Relaxed point defects in Sr3Zr2S2O5 (Cmc21)

Each is one defect in a periodic cell, named by the atoms that it adds and removes. Nearby atoms may have rearranged, and its site needn't be the most stable one. Unless it was free, the lattice is the bulk crystal's, which may come from another functional.

Sr in place of one O atom (O39S16Sr25Zr16, charge +2), loosely relaxed in r2SCAN:
96
Lattice="0 0 -11.7438 0 -11.7277 -5.8719 -11.9181 -2.9319 -5.8719" pbc="T T T"
O -10.111 -11.654 -20.525
S -7.315 -10.3 -19.089
Zr -9.948 -10.145 -19.098
Sr -8.257 -13.013 -18.883
O -9.974 -5.995 -17.741
O -2.124 -11.949 -17.359
O -9.825 -9.024 -17.33
Sr -8.262 -4.555 -16.278
S -7.288 -13.069 -16.171
Sr -7.765 -10.202 -16.159
S -4.686 -10.162 -16.173
Zr -2.09 -10.253 -16.141
Zr -9.928 -7.397 -16.112
S -7.302 -7.275 -16.118
Sr -4.273 -7.267 -16.138
Zr -9.954 -13.173 -16.031
O -0.051 -10.572 -15.918
O -1.891 -8.563 -14.857
O -10.077 -5.66 -14.87
O -10.141 -11.499 -14.82
Sr -6.323 -2.879 -14.661
O -9.498 -2.829 -14.573
O -2.285 -11.448 -14.41
O -9.819 -8.534 -14.379
O -2.111 -5.586 -14.385
Sr -7.625 -13.287 -13.282
Sr -0.146 -10.249 -13.316
Sr -0.018 -4.378 -13.301
S -7.328 -10.38 -13.223
Sr -4.297 -10.313 -13.228
Zr -9.939 -10.24 -13.169
Sr -7.72 -7.487 -13.206
S -4.675 -7.403 -13.212
Zr -2.072 -7.321 -13.21
Zr -9.917 -4.382 -13.212
Zr -2.035 -1.431 -13.205
S -4.65 -1.503 -13.129
O -0.034 -7.046 -13.049
S -7.335 -4.681 -13.01
Sr -3.945 -4.53 -13.039
O -1.92 -3.149 -11.966
O -1.868 -8.957 -11.902
O -10.194 -5.995 -11.891
O -10.285 -11.847 -11.836
O -9.856 -2.98 -11.621
O -2.048 -11.9 -11.513
O -9.724 -8.997 -11.465
O -2.274 -6.045 -11.496
S -7.386 -12.878 -10.479
Sr -0.065 -7.277 -10.356
Zr -9.96 -13.179 -10.287
S -4.649 -10.162 -10.297
Zr -2.052 -10.203 -10.255
Sr -7.654 -10.072 -10.272
Zr -9.888 -7.305 -10.292
S -7.293 -7.172 -10.254
Sr -4.267 -7.229 -10.263
Sr -0.065 -1.443 -10.345
O -0.051 -4.633 -10.204
Zr -2.089 -4.387 -10.237
Sr -7.741 -4.26 -10.187
S -4.702 -4.273 -10.219
Sr -4.227 -1.372 -10.215
O -0.021 -10.524 -10.071
O -1.886 -8.551 -8.972
O -10.072 -5.617 -9.013
O -1.944 -2.66 -9.037
O -2.261 -11.488 -8.571
O -9.619 -2.713 -8.578
O -9.784 -8.474 -8.511
O -2.191 -5.573 -8.519
Sr -4.283 -10.298 -7.354
Sr -0.076 -10.262 -7.385
Zr -9.912 -4.381 -7.384
Sr -0.025 -4.384 -7.441
Zr -2.054 -1.422 -7.379
O -0.018 -1.136 -7.442
Sr -7.715 -7.368 -7.309
S -4.68 -7.394 -7.33
Zr -2.074 -7.286 -7.322
S -7.279 -4.477 -7.266
Sr -4.24 -4.447 -7.315
S -4.651 -1.535 -7.266
O -0.05 -6.954 -7.214
O -1.851 -8.976 -6.036
O -1.876 -3.081 -6.039
O -9.927 -3.1 -5.676
O -2.223 -6.094 -5.574
Sr -0.065 -7.327 -4.536
Sr -0.018 -1.45 -4.53
Zr -2.008 -4.409 -4.403
S -4.631 -4.327 -4.385
Sr -3.858 -1.314 -4.434
O -0.007 -4.681 -4.311
O -1.935 -2.674 -3.159
O -0.023 -1.19 -1.492

Sr in place of one O atom (O39S16Sr25Zr16, charge +4), loosely relaxed in r2SCAN:
96
Lattice="0 0 -11.7438 0 -11.7277 -5.8719 -11.9181 -2.9319 -5.8719" pbc="T T T"
O -9.979 -11.317 -20.971
Sr -7.682 -13.232 -19.061
Zr -9.894 -10.268 -19.089
S -7.236 -10.29 -19.068
O -9.836 -12.047 -18.033
O -9.862 -6.116 -17.929
O -2.211 -11.916 -17.419
O -9.804 -9.044 -17.435
O -11.848 -13.45 -16.515
Zr -9.839 -13.298 -16.25
O -0.034 -10.352 -16.161
Sr -7.686 -10.212 -16.214
Zr -9.892 -7.288 -16.222
S -7.28 -7.298 -16.168
Sr -4.303 -7.313 -16.171
Sr -7.663 -4.363 -16.179
S -7.263 -13.119 -16.099
S -4.729 -10.255 -16.08
Zr -2.149 -10.331 -16.121
O -10.123 -11.422 -15.278
O -9.998 -5.633 -14.937
O -2.19 -8.698 -14.757
O -2.056 -11.547 -14.464
O -1.972 -5.74 -14.515
O -9.932 -8.562 -14.443
O -9.871 -2.635 -14.426
Zr -10.014 -10.444 -13.659
Sr -7.746 -7.269 -13.304
S -7.243 -4.419 -13.264
S -4.62 -1.497 -13.287
Sr -7.692 -13.249 -13.166
Sr -4.048 -10.281 -13.176
Sr -0.049 -10.258 -13.236
S -4.744 -7.371 -13.203
Zr -2.171 -7.325 -13.152
O -0.038 -7.286 -13.156
Zr -9.863 -4.369 -13.24
Sr -4.216 -4.418 -13.17
Zr -2.017 -1.517 -13.204
Sr -0.073 -4.431 -13.135
O -11.902 -4.224 -13.094
S -7.544 -10.208 -13.038
O -11.769 -9.932 -12.737
O -9.961 -11.92 -12.065
O -9.914 -6.184 -12.022
O -2.079 -3.19 -11.975
O -1.977 -8.946 -11.87
O -2.176 -11.915 -11.545
O -2.219 -6.073 -11.522
O -9.662 -3.288 -11.466
Sr -9.768 -9.702 -10.866
O -11.783 -7.768 -10.579
Sr -0.125 -7.218 -10.541
O -0.013 -4.551 -10.496
Zr -9.891 -13.158 -10.272
S -7.244 -13.176 -10.255
S -7.49 -7.457 -10.341
Sr -4.268 -7.225 -10.313
Zr -2.06 -4.362 -10.262
Sr -7.577 -4.325 -10.338
Sr -4.251 -1.445 -10.307
Zr -1.889 -10.229 -10.229
S -4.396 -10.15 -10.181
S -4.657 -4.351 -10.208
Sr -0.026 -1.356 -10.233
Sr -6.972 -10.412 -10.083
Zr -9.993 -6.912 -10.113
O -10.235 -5.354 -9.06
O -1.868 -2.74 -8.995
O -1.525 -8.662 -8.869
O -9.909 -8.477 -8.658
O -1.874 -11.594 -8.639
O -1.94 -5.69 -8.61
O -9.921 -2.555 -8.512
S -4.584 -7.41 -7.424
S -7.29 -4.458 -7.403
Sr -0.016 -4.341 -7.391
S -4.665 -1.494 -7.356
Sr -7.705 -7.383 -7.31
Zr -1.973 -7.301 -7.323
Sr -4.217 -4.451 -7.282
Zr -9.898 -4.282 -7.257
Zr -2.066 -1.461 -7.325
Sr -0.105 -10.369 -7.174
Sr -4.128 -10.322 -7.232
O -1.989 -8.956 -5.976
O -1.929 -3.126 -6.038
O -2.242 -6.1 -5.637
O -9.743 -3.118 -5.583
Sr -0.153 -1.291 -4.543
Zr -2.003 -4.417 -4.421
S -4.588 -4.33 -4.353
Sr -4.138 -1.428 -4.442
Sr -0.613 -7.437 -4.264
O -1.696 -2.815 -3.103
O -0.001 -1.293 -1.091

Sr in place of one O atom (O39S16Sr25Zr16, charge +3, atomic moments summing to 0.3 μB), relaxed in r2SCAN:
96
Lattice="0 0 -11.7438 0 -11.7277 -5.8719 -11.9181 -2.9319 -5.8719" pbc="T T T"
O -10.096 -11.692 -20.442
S -7.338 -10.307 -19.064
Zr -9.932 -10.076 -19.126
Sr -8.264 -13.035 -18.931
O -9.974 -6.023 -17.753
O -2.124 -11.943 -17.364
O -9.818 -9.113 -17.284
Sr -8.272 -4.552 -16.265
S -7.322 -13.06 -16.188
S -4.689 -10.166 -16.171
Sr -7.717 -10.177 -16.119
Zr -2.099 -10.25 -16.142
Zr -9.928 -7.415 -16.109
S -7.303 -7.262 -16.126
Sr -4.26 -7.27 -16.136
Zr -9.925 -13.215 -15.97
O -0.055 -10.556 -15.924
O -10.088 -11.462 -14.885
O -1.887 -8.566 -14.853
O -10.083 -5.674 -14.87
Sr -6.275 -2.906 -14.684
O -9.517 -2.844 -14.591
O -2.276 -11.451 -14.412
O -9.807 -8.525 -14.373
O -2.098 -5.594 -14.389
Sr -0.181 -10.273 -13.326
Sr -0.058 -4.361 -13.308
Sr -7.619 -13.276 -13.248
S -7.319 -10.374 -13.207
Sr -4.29 -10.312 -13.221
Zr -9.931 -10.238 -13.178
Sr -7.703 -7.473 -13.21
S -4.668 -7.401 -13.213
Zr -2.064 -7.322 -13.209
Zr -9.934 -4.376 -13.226
Zr -2.045 -1.434 -13.203
S -4.66 -1.497 -13.129
O -0.018 -7.057 -13.021
S -7.35 -4.655 -13.011
Sr -3.94 -4.539 -13.041
O -1.932 -3.148 -11.962
O -1.856 -8.956 -11.899
O -10.202 -5.973 -11.888
O -10.271 -11.845 -11.839
O -9.873 -2.901 -11.665
O -2.045 -11.897 -11.519
O -9.734 -8.989 -11.474
O -2.272 -6.042 -11.499
S -7.392 -12.882 -10.438
Zr -9.97 -13.183 -10.287
S -4.648 -10.165 -10.291
Zr -2.051 -10.201 -10.256
Sr -7.635 -10.069 -10.283
Zr -9.895 -7.284 -10.316
Sr -0.106 -7.259 -10.322
S -7.299 -7.174 -10.255
Sr -4.264 -7.232 -10.266
Sr -0.077 -1.441 -10.336
O -0.048 -4.643 -10.215
Zr -2.093 -4.385 -10.239
Sr -7.707 -4.278 -10.189
S -4.705 -4.273 -10.226
Sr -4.221 -1.374 -10.217
O -0.011 -10.485 -10.086
O -1.906 -8.555 -8.969
O -10.063 -5.604 -9.022
O -1.949 -2.667 -9.034
O -2.243 -11.498 -8.578
O -9.8 -8.466 -8.51
O -2.186 -5.583 -8.53
O -9.68 -2.692 -8.548
Sr -4.268 -10.296 -7.355
Sr -0.096 -10.28 -7.366
Zr -9.922 -4.416 -7.362
Sr -0.031 -4.388 -7.444
Zr -2.064 -1.43 -7.378
O -0.027 -1.138 -7.449
S -4.679 -7.39 -7.329
Sr -7.672 -7.346 -7.314
Zr -2.079 -7.288 -7.324
O -0.043 -6.978 -7.252
S -7.294 -4.457 -7.271
Sr -4.243 -4.445 -7.327
S -4.656 -1.535 -7.269
O -1.86 -8.974 -6.034
O -1.868 -3.077 -6.035
O -9.933 -3.103 -5.672
O -2.195 -6.098 -5.58
Sr -0.081 -7.324 -4.552
Sr -0.04 -1.446 -4.526
Zr -2.006 -4.41 -4.409
S -4.612 -4.348 -4.41
Sr -3.857 -1.309 -4.439
O -0.001 -4.676 -4.308
O -1.934 -2.684 -3.152
O -0.027 -1.218 -1.478

Sr in place of one S atom (O40S15Sr25Zr16, charge +2), relaxed in r2SCAN:
96
Lattice="0 0 -11.7438 0 -11.7277 -5.8719 -11.9181 -2.9319 -5.8719" pbc="T T T"
O -11.907 -13.458 -21.834
O -10.014 -11.471 -20.799
Sr -7.904 -13.367 -19.055
Sr -11.916 -13.228 -19.141
Zr -9.901 -10.262 -19.116
Sr -6.019 -10.348 -19.045
O -9.928 -11.976 -17.899
O -9.949 -6.119 -17.873
O -2.072 -11.887 -17.453
O -9.82 -9.055 -17.367
O -11.892 -13.375 -16.326
S -4.67 -10.19 -16.343
Sr -11.909 -4.36 -16.257
Zr -9.851 -13.205 -16.206
S -7.247 -13.054 -16.186
Zr -9.9 -7.338 -16.182
S -7.278 -7.292 -16.208
Sr -7.726 -4.349 -16.157
Zr -1.992 -10.247 -16.08
Sr -4.255 -7.276 -16.138
Sr -7.952 -10.182 -16.022
O -10.053 -11.515 -14.903
O -1.952 -8.55 -14.891
O -10.075 -5.646 -14.915
O -9.71 -8.572 -14.471
O -2.222 -11.477 -14.435
O -2.188 -5.593 -14.405
O -9.794 -2.706 -14.432
Sr -11.751 -13.206 -13.341
Sr -0.016 -4.442 -13.331
Sr -7.711 -13.244 -13.208
S -7.275 -10.341 -13.188
Sr -4.247 -10.32 -13.195
Zr -9.903 -10.226 -13.228
Sr -7.711 -7.386 -13.225
S -4.706 -7.392 -13.206
Zr -2.097 -7.288 -13.217
S -7.281 -4.494 -13.239
Zr -9.91 -4.419 -13.232
Sr -4.252 -4.406 -13.227
S -4.656 -1.3 -13.234
O -0.06 -7.091 -13.086
O -10.034 -11.927 -11.952
O -2.013 -9.041 -11.99
O -10.053 -6.109 -11.995
O -2.003 -3.198 -11.999
O -2.228 -11.983 -11.515
O -9.825 -9.047 -11.504
O -9.712 -3.18 -11.522
O -2.196 -6.154 -11.432
Zr -2.006 -10.285 -10.377
Sr -0.031 -7.297 -10.391
Zr -9.877 -13.207 -10.277
Sr -7.93 -10.218 -10.346
Zr -9.921 -7.326 -10.312
S -7.299 -7.306 -10.264
Sr -4.264 -7.288 -10.269
Sr -7.71 -4.351 -10.298
Zr -2.091 -4.417 -10.301
S -4.695 -4.309 -10.285
Sr -4.171 -1.386 -10.29
S -7.277 -13.092 -10.215
O -0.036 -4.642 -10.215
S -4.669 -10.229 -10.048
O -1.902 -2.685 -9.065
O -9.989 -5.637 -9.05
O -1.871 -8.685 -8.925
O -1.807 -11.607 -8.683
O -9.815 -8.556 -8.573
O -9.823 -2.692 -8.595
O -2.229 -5.603 -8.538
Sr -0.011 -4.352 -7.502
Sr -7.932 -7.277 -7.358
Zr -9.863 -4.398 -7.373
S -7.262 -4.446 -7.355
S -4.692 -1.549 -7.365
Zr -2.083 -1.485 -7.368
Sr -3.198 -10.242 -7.333
S -4.683 -7.589 -7.331
Zr -2.006 -7.246 -7.343
O -0.004 -6.962 -7.35
Sr -4.269 -4.481 -7.339
O -11.89 -4.321 -7.197
O -0.035 -1.209 -7.24
O -1.936 -3.175 -6.118
O -1.669 -8.944 -6.016
O -9.787 -3.144 -5.655
O -2.217 -6.133 -5.607
Sr -0.042 -7.32 -4.519
Sr -0.054 -1.413 -4.499
Zr -2.084 -4.412 -4.43
S -4.7 -4.325 -4.413
Sr -4.228 -1.421 -4.425
O -0.042 -4.639 -4.33
O -1.953 -2.723 -3.178
Zr -1.985 -1.528 -1.5

Sr in place of one S atom (O40S15Sr25Zr16, charge +4), loosely relaxed in r2SCAN:
96
Lattice="0 0 -11.7438 0 -11.7277 -5.8719 -11.9181 -2.9319 -5.8719" pbc="T T T"
Zr -9.894 -13.184 -21.948
O -10.263 -11.585 -20.671
Sr -6.176 -10.461 -19.193
Zr -10.071 -10.262 -19.075
Sr -7.825 -13.562 -18.944
O -9.271 -11.733 -17.897
O -9.892 -5.982 -17.757
O -9.601 -8.92 -17.554
O -2.115 -11.867 -17.484
O -11.858 -13.037 -16.622
S -4.757 -10.208 -16.44
Zr -9.837 -13.17 -16.191
Zr -9.892 -7.322 -16.182
S -7.278 -7.268 -16.185
Sr -4.311 -7.268 -16.163
Sr -11.916 -4.366 -16.175
O -0.025 -10.554 -16.107
Zr -2.051 -10.258 -16.097
Sr -7.715 -4.327 -16.147
S -7.233 -13.128 -16.037
Sr -7.958 -10.215 -16.002
O -10.047 -11.536 -14.901
O -1.912 -8.581 -14.871
O -10.14 -5.755 -14.803
O -9.766 -8.655 -14.578
O -2.24 -11.502 -14.464
O -9.773 -2.819 -14.527
O -2.208 -5.6 -14.356
Sr -0.136 -10.283 -13.344
Sr -7.723 -7.434 -13.255
S -7.287 -10.345 -13.231
Sr -4.275 -10.322 -13.178
Zr -9.936 -10.246 -13.248
S -4.742 -7.388 -13.248
Zr -2.186 -7.298 -13.193
S -7.307 -4.593 -13.222
Zr -9.943 -4.433 -13.203
Sr -4.275 -4.405 -13.206
Sr -0.119 -4.333 -13.214
Zr -1.991 -1.501 -13.223
S -4.699 -1.266 -13.232
Sr -11.748 -13.292 -13.088
Sr -7.681 -13.225 -13.097
O -0.085 -7.172 -12.918
O -2.236 -9.073 -12.032
O -2.095 -3.179 -12.002
O -10.016 -11.823 -11.858
O -10.183 -6.019 -11.818
O -9.839 -8.939 -11.62
O -9.69 -3.06 -11.618
O -2.167 -11.975 -11.495
O -2.24 -6.157 -11.435
Sr -7.953 -10.13 -10.491
Zr -1.961 -10.245 -10.394
O -0.036 -4.641 -10.394
Zr -9.92 -7.346 -10.28
S -7.293 -7.265 -10.301
Sr -4.286 -7.319 -10.291
Sr -7.693 -4.355 -10.281
Zr -2.124 -4.409 -10.297
S -4.701 -4.323 -10.262
Sr -4.207 -1.398 -10.266
Sr -0.133 -7.262 -10.235
S -7.293 -12.932 -10.024
S -4.723 -10.257 -10.027
O -11.913 -7.739 -9.989
O -1.955 -8.642 -8.974
O -1.864 -2.726 -9.024
O -9.983 -5.805 -8.873
O -1.707 -11.562 -8.695
O -10.043 -2.774 -8.75
O -9.342 -8.882 -8.65
O -2.196 -5.616 -8.558
Sr -0.012 -4.374 -7.495
Sr -3.261 -10.24 -7.382
O -0.041 -7.022 -7.388
S -7.279 -4.387 -7.36
S -4.773 -7.635 -7.35
Zr -2.058 -7.254 -7.338
Sr -7.941 -7.172 -7.338
Sr -4.288 -4.506 -7.327
Zr -9.875 -4.378 -7.341
S -4.666 -1.573 -7.315
Zr -2.074 -1.509 -7.331
O -0.041 -1.151 -7.284
O -11.906 -4.378 -7.085
O -1.815 -3.169 -6.053
O -1.738 -8.936 -6.028
O -9.734 -2.973 -5.78
O -2.221 -6.11 -5.621
Sr -0.086 -7.387 -4.569
Sr -0.04 -1.403 -4.474
Zr -2.039 -4.431 -4.378
S -4.665 -4.302 -4.398
Sr -4.2 -1.418 -4.416
O -1.894 -2.72 -3.15

Sr in place of one S atom (O40S15Sr25Zr16, charge +3, atomic moments summing to 0.3 μB), relaxed in r2SCAN:
96
Lattice="0 0 -11.7438 0 -11.7277 -5.8719 -11.9181 -2.9319 -5.8719" pbc="T T T"
Zr -9.867 -13.189 -21.986
O -11.914 -13.391 -21.867
O -9.974 -11.447 -20.8
Sr -6.03 -10.368 -19.065
Zr -9.99 -10.25 -19.086
Sr -7.904 -13.421 -19.022
O -9.794 -11.97 -17.919
O -9.905 -6.119 -17.869
O -2.056 -11.863 -17.467
O -9.742 -9.063 -17.391
O -11.9 -13.288 -16.459
S -4.698 -10.203 -16.379
Zr -9.865 -13.19 -16.192
S -7.25 -13.063 -16.159
Zr -9.897 -7.326 -16.174
S -7.274 -7.296 -16.193
Sr -11.917 -4.324 -16.201
Zr -2.016 -10.236 -16.07
Sr -4.267 -7.282 -16.137
Sr -7.725 -4.351 -16.149
Sr -7.94 -10.188 -15.97
O -10.045 -11.513 -14.907
O -2 -8.539 -14.897
O -10.078 -5.659 -14.909
O -9.728 -8.586 -14.488
O -2.209 -11.488 -14.449
O -2.185 -5.598 -14.386
O -9.819 -2.718 -14.44
Sr -0.045 -4.391 -13.306
Sr -11.744 -13.269 -13.177
Sr -7.722 -13.233 -13.18
S -7.279 -10.334 -13.174
Sr -4.249 -10.318 -13.176
Sr -0.021 -10.291 -13.246
Zr -9.921 -10.231 -13.221
Sr -7.729 -7.39 -13.211
S -4.73 -7.38 -13.206
Zr -2.155 -7.291 -13.201
S -7.292 -4.507 -13.233
Zr -9.922 -4.428 -13.209
Sr -4.266 -4.393 -13.215
Zr -1.991 -1.525 -13.232
S -4.672 -1.264 -13.232
O -0.064 -7.196 -13.07
O -2.124 -9.063 -12.01
O -10.067 -6.114 -11.977
O -2.072 -3.199 -12.004
O -10.003 -11.908 -11.938
O -2.239 -11.985 -11.508
O -9.851 -9.034 -11.512
O -9.709 -3.173 -11.529
O -2.187 -6.163 -11.435
Zr -2.007 -10.274 -10.375
Sr -7.966 -10.215 -10.372
Zr -9.935 -7.327 -10.294
Sr -4.268 -7.305 -10.259
Sr -0.064 -7.28 -10.309
O -0.032 -4.645 -10.283
Sr -7.708 -4.36 -10.292
Zr -2.105 -4.41 -10.3
S -4.7 -4.323 -10.275
Sr -4.184 -1.397 -10.286
S -7.272 -13.078 -10.171
S -7.307 -7.32 -10.247
S -4.7 -10.248 -10.013
O -1.888 -2.701 -9.054
O -1.921 -8.663 -8.953
O -10.01 -5.644 -9.035
O -1.744 -11.593 -8.68
O -9.908 -2.709 -8.621
O -9.767 -8.574 -8.547
O -2.225 -5.611 -8.549
Sr -0.027 -4.356 -7.495
O -0.021 -6.98 -7.377
Zr -9.872 -4.401 -7.36
S -7.276 -4.422 -7.354
S -4.692 -1.553 -7.362
Sr -3.193 -10.245 -7.347
S -4.718 -7.62 -7.325
Sr -7.919 -7.234 -7.342
Zr -2.026 -7.249 -7.338
Sr -4.274 -4.49 -7.331
Zr -2.091 -1.493 -7.348
O -0.041 -1.21 -7.238
O -11.9 -4.395 -7.135
O -1.929 -3.18 -6.106
O -1.694 -8.933 -6.021
O -9.812 -3.096 -5.682
O -2.226 -6.122 -5.615
Sr -0.07 -7.332 -4.515
Sr -0.053 -1.385 -4.478
Zr -2.084 -4.412 -4.414
S -4.698 -4.329 -4.402
Sr -4.238 -1.428 -4.424
O -0.044 -4.67 -4.28
O -1.951 -2.716 -3.17

Sr in place of one S atom (O40S15Sr25Zr16, charge +5, atomic moments summing to 0.6 μB), loosely relaxed in r2SCAN:
96
Lattice="0 0 -11.7438 0 -11.7277 -5.8719 -11.9181 -2.9319 -5.8719" pbc="T T T"
Zr -9.891 -13.183 -21.949
O -10.274 -11.602 -20.656
Sr -6.212 -10.483 -19.217
Zr -10.056 -10.261 -19.081
Sr -7.823 -13.57 -18.952
O -9.231 -11.71 -17.89
O -9.878 -5.954 -17.723
O -9.609 -8.897 -17.571
O -2.128 -11.864 -17.485
O -11.856 -13.021 -16.623
S -4.799 -10.2 -16.477
Zr -9.844 -13.167 -16.193
Zr -9.902 -7.322 -16.177
S -7.264 -7.265 -16.178
Sr -11.908 -4.372 -16.17
O -0.027 -10.556 -16.098
Zr -2.04 -10.263 -16.103
Sr -4.287 -7.262 -16.141
Sr -7.735 -4.316 -16.138
S -7.21 -13.136 -16.034
Sr -7.964 -10.206 -16.011
O -10.043 -11.542 -14.897
O -1.934 -8.581 -14.879
O -10.145 -5.772 -14.78
O -9.752 -8.665 -14.589
O -9.754 -2.845 -14.55
O -2.261 -11.506 -14.476
O -2.228 -5.607 -14.366
Sr -0.141 -10.283 -13.345
Sr -7.737 -7.441 -13.257
S -7.278 -10.349 -13.248
Sr -4.267 -10.321 -13.179
Zr -9.933 -10.247 -13.249
S -4.751 -7.387 -13.231
Zr -2.177 -7.298 -13.194
S -7.307 -4.607 -13.207
Zr -9.947 -4.433 -13.2
Sr -4.275 -4.395 -13.203
Sr -0.133 -4.335 -13.204
Zr -1.993 -1.499 -13.224
S -4.703 -1.268 -13.238
Sr -11.741 -13.296 -13.093
Sr -7.683 -13.226 -13.088
O -0.078 -7.165 -12.936
O -2.238 -9.064 -12.028
O -2.107 -3.171 -11.991
O -10.019 -11.81 -11.849
O -10.184 -6.007 -11.789
O -9.822 -8.925 -11.63
O -9.686 -3.038 -11.633
O -2.172 -11.964 -11.501
O -2.238 -6.146 -11.443
Sr -7.934 -10.135 -10.512
Zr -1.955 -10.242 -10.394
O -0.04 -4.638 -10.386
Zr -9.927 -7.353 -10.273
S -7.26 -7.253 -10.303
Sr -4.247 -7.32 -10.272
Sr -7.715 -4.355 -10.271
Zr -2.122 -4.406 -10.293
S -4.72 -4.316 -10.257
Sr -4.186 -1.395 -10.275
Sr -0.132 -7.263 -10.241
S -7.289 -12.926 -10.029
S -4.737 -10.253 -10.042
O -11.906 -7.756 -9.976
O -1.977 -8.634 -8.982
O -1.868 -2.731 -9.018
O -9.97 -5.836 -8.844
O -10.036 -2.787 -8.771
O -1.709 -11.56 -8.699
O -9.272 -8.91 -8.662
O -2.226 -5.628 -8.567
Sr -0.015 -4.37 -7.489
Sr -3.273 -10.245 -7.389
O -0.041 -7.014 -7.399
S -7.276 -4.385 -7.354
S -4.801 -7.657 -7.328
Zr -2.048 -7.256 -7.336
Sr -7.95 -7.169 -7.329
Sr -4.291 -4.514 -7.324
Zr -9.877 -4.378 -7.338
S -4.667 -1.577 -7.317
Zr -2.073 -1.507 -7.332
O -0.042 -1.143 -7.287
O -11.909 -4.377 -7.084
O -1.742 -8.94 -6.035
O -1.812 -3.162 -6.044
O -9.739 -2.953 -5.798
O -2.221 -6.106 -5.625
Sr -0.087 -7.397 -4.563
Sr -0.049 -1.406 -4.475
Zr -2.034 -4.431 -4.377
S -4.67 -4.305 -4.397
Sr -4.202 -1.42 -4.411
O -1.887 -2.728 -3.143

Sr in place of one Zr atom (O40S16Sr25Zr15, charge -2), loosely relaxed in r2SCAN:
96
Lattice="0 0 -11.7438 0 -11.7277 -5.8719 -11.9181 -2.9319 -5.8719" pbc="T T T"
O -10.382 -11.654 -20.956
Sr -11.888 -13.17 -19.314
Sr -11.901 -7.307 -19.246
Sr -7.68 -13.248 -19.072
Sr -9.791 -10.277 -19.133
S -7.016 -10.348 -19.12
O -10.026 -6.139 -17.854
O -10.253 -12.16 -17.748
O -2.235 -12.007 -17.376
O -9.686 -9.077 -17.051
Sr -11.845 -10.256 -16.351
Sr -11.891 -4.465 -16.312
O -0.03 -10.711 -16.229
Zr -2.019 -10.295 -16.18
Sr -7.652 -10.194 -16.177
Zr -9.901 -13.231 -16.14
S -7.274 -13.113 -16.148
S -4.634 -10.172 -16.143
Zr -9.86 -7.352 -16.137
S -7.228 -7.229 -16.128
Sr -4.19 -7.245 -16.133
Sr -7.758 -4.342 -16.122
O -10.055 -11.479 -14.889
O -1.824 -8.599 -14.89
O -9.968 -5.566 -14.914
O -2.225 -5.623 -14.476
O -2.171 -11.456 -14.412
O -9.726 -2.659 -14.399
O -9.797 -8.458 -14.282
Sr -11.897 -13.246 -13.308
Sr -11.912 -7.329 -13.31
Sr -7.75 -13.236 -13.218
S -7.25 -10.317 -13.23
Sr -4.171 -10.294 -13.214
Zr -9.871 -10.244 -13.224
S -4.691 -7.419 -13.221
Sr -7.744 -7.346 -13.209
Zr -2.031 -7.306 -13.218
Sr -4.191 -4.486 -13.19
Zr -9.863 -4.37 -13.218
S -7.24 -4.441 -13.194
S -4.672 -1.577 -13.221
Zr -2.062 -1.466 -13.232
O -11.913 -9.987 -13.072
O -0.159 -6.834 -13.004
O -9.971 -12.036 -12.058
O -1.847 -9.046 -11.961
O -9.981 -6.109 -12.036
O -1.933 -3.196 -11.989
O -2.152 -11.995 -11.477
O -9.734 -9.113 -11.405
O -2.297 -6.109 -11.439
O -9.775 -3.26 -11.411
Sr -11.915 -4.418 -10.413
Zr -9.899 -13.218 -10.329
S -7.27 -13.096 -10.275
Zr -2.005 -10.282 -10.293
Sr -7.619 -10.175 -10.297
S -4.63 -10.187 -10.294
Zr -9.856 -7.338 -10.29
Sr -4.221 -7.27 -10.289
S -7.227 -7.234 -10.298
Zr -2.058 -4.423 -10.295
Sr -7.749 -4.338 -10.265
Sr -4.205 -1.412 -10.278
O -0.016 -4.583 -10.171
S -4.686 -4.307 -10.243
O -0.02 -10.644 -10.034
O -9.999 -5.51 -9.13
O -1.972 -2.66 -9.064
O -1.869 -8.564 -9.029
O -2.209 -11.499 -8.539
O -9.744 -8.21 -8.527
O -2.139 -5.582 -8.519
O -9.741 -2.657 -8.443
Zr -2.03 -7.313 -7.375
Zr -9.863 -4.406 -7.366
Zr -2.046 -1.446 -7.374
Sr -4.127 -10.322 -7.335
Sr -7.692 -7.411 -7.338
S -4.633 -7.396 -7.345
S -7.245 -4.481 -7.328
Sr -4.178 -4.438 -7.329
S -4.677 -1.51 -7.333
O -0.006 -1.24 -7.281
O -1.878 -9.022 -6.092
O -1.972 -3.172 -6.137
O -2.195 -6.115 -5.619
O -9.755 -3.287 -5.595
Sr -0.047 -7.284 -4.558
O -0.019 -4.591 -4.417
Zr -2.072 -4.406 -4.435
S -4.689 -4.291 -4.41
Sr -4.177 -1.394 -4.394
O -1.926 -2.702 -3.186
O -0.016 -1.269 -1.397
